Relaxed point defects in Ba6La2Fe4O15 (Cc)

Each is one defect in a periodic cell, named by the atoms that it adds and removes. Nearby atoms may have rearranged, and its site needn't be the most stable one. Unless it was free, the lattice is the bulk crystal's, which may come from another functional.

One interstitial Si atom (Ba24Fe16La8O60Si, net moment 40 μB), relaxed in r2SCAN+U with the lattice free:
109
Lattice="-11.9991 0.0446 -0.0861 -5.9634 -10.296 -7.2473 -23.9221 -20.5186 -0.2125" pbc="T T T"
Ba -41.78 -30.68 -7.493
Ba -23.794 -20.382 -7.355
Ba -29.922 -23.95 -7.316
Ba -11.939 -13.59 -7.215
O -37.283 -28.352 -6.37
La -26.557 -26.006 -6.38
La -29.836 -20.094 -6.355
O -34.249 -28.464 -6.344
Ba -33.371 -25.9 -6.253
La -20.565 -15.635 -6.284
O -19.691 -18.205 -6.202
O -16.406 -18.133 -6.24
Ba -15.463 -15.6 -6.164
O -18.079 -15.35 -6.177
O -36.156 -25.584 -6.083
La -11.83 -9.87 -6.102
O -23.671 -22.551 -5.948
O -25.544 -19.399 -5.659
O -17.911 -12.226 -5.723
O -21.852 -19.746 -5.551
O -15.948 -9.535 -5.647
O -7.46 -9.141 -5.454
Ba -24.271 -16.744 -5.317
Ba -27.132 -22.357 -5.154
Ba -32.754 -22.336 -5.166
O -31.291 -24.775 -5.092
O -28.398 -24.725 -5.133
O -29.873 -22.232 -5.103
O -22.573 -14.565 -5.096
Ba -29.909 -27.235 -5.019
Fe -35.883 -24.058 -4.991
Si -20.575 -18.903 -5.02
Fe -27.136 -18.68 -4.999
Ba -21.071 -12.117 -5.009
Ba -14.799 -12.032 -4.991
O -13.449 -14.453 -4.942
Fe -17.997 -13.898 -4.923
O -11.895 -12.002 -4.928
Fe -14.626 -8.497 -4.885
Fe -9.063 -8.481 -4.807
O -31.532 -19.786 -4.247
O -19.661 -14.278 -4.185
Fe -29.878 -23.954 -4.073
O -28.219 -19.948 -4.14
O -21.09 -17.626 -4.075
O -15.178 -6.887 -4.142
O -34.303 -24.363 -3.985
Fe -23.981 -13.668 -4.01
O -26.871 -17.151 -3.927
O -10.167 -9.706 -3.887
O -13.433 -9.543 -3.876
Ba -24.114 -20.964 -3.789
O -16.518 -14.212 -3.783
O -8.783 -6.943 -3.753
O -25.299 -23.81 -3.738
Ba -17.889 -10.329 -3.701
Ba -17.893 -17.042 -3.436
Ba -11.819 -6.928 -3.443
Fe -22.643 -18.244 -3.211
O -31.413 -22.975 -2.83
O -28.381 -22.932 -2.721
La -29.838 -20.973 -2.742
O -22.372 -12.69 -2.662
O -13.476 -12.739 -2.69
O -24.106 -15.257 -2.645
Ba -21.383 -15.185 -2.616
La -26.663 -15.093 -2.601
Ba -15.276 -4.819 -2.605
La -11.863 -10.747 -2.534
O -6.013 -5.061 -2.524
La -8.611 -4.866 -2.478
O -34.075 -21.22 -2.229
O -24.13 -18.56 -2.248
O -17.949 -8.197 -2.217
O -16.044 -10.926 -1.977
O -19.49 -11.32 -1.904
O -25.676 -21.271 -1.842
Fe -32.673 -22.249 -1.571
O -29.86 -18.926 -1.568
Fe -24.002 -16.76 -1.457
O -28.548 -16.172 -1.472
Ba -27.022 -18.72 -1.447
Fe -21.09 -12.08 -1.36
Fe -14.682 -12.025 -1.382
Ba -14.733 -8.453 -1.413
Fe -17.931 -6.525 -1.424
O -10.425 -5.952 -1.445
Ba -32.494 -18.869 -1.264
O -19.523 -16.305 -1.274
O -11.903 -8.679 -1.331
Ba -9.032 -8.427 -1.287
Ba -17.968 -13.8 -1.158
O -13.444 -6.031 -1.242
Ba -11.949 -3.569 -1.225
Fe -3.175 -1.827 -1.192
O -25.634 -16.504 -0.642
O -27.168 -13.559 -0.618
O -9.24 -3.278 -0.48
O -22.202 -10.9 -0.396
O -7.515 -6.236 -0.394
Fe -29.886 -17.104 -0.323
O -22.581 -16.535 -0.253
O -20.761 -13.596 -0.293
O -13.437 -11.072 -0.334
Fe -11.924 -6.85 -0.266
O -16.456 -6.315 -0.264
O -7.524 -0.755 -0.277
O -14.783 -3.31 -0.235
O -4.375 -0.773 -0.202
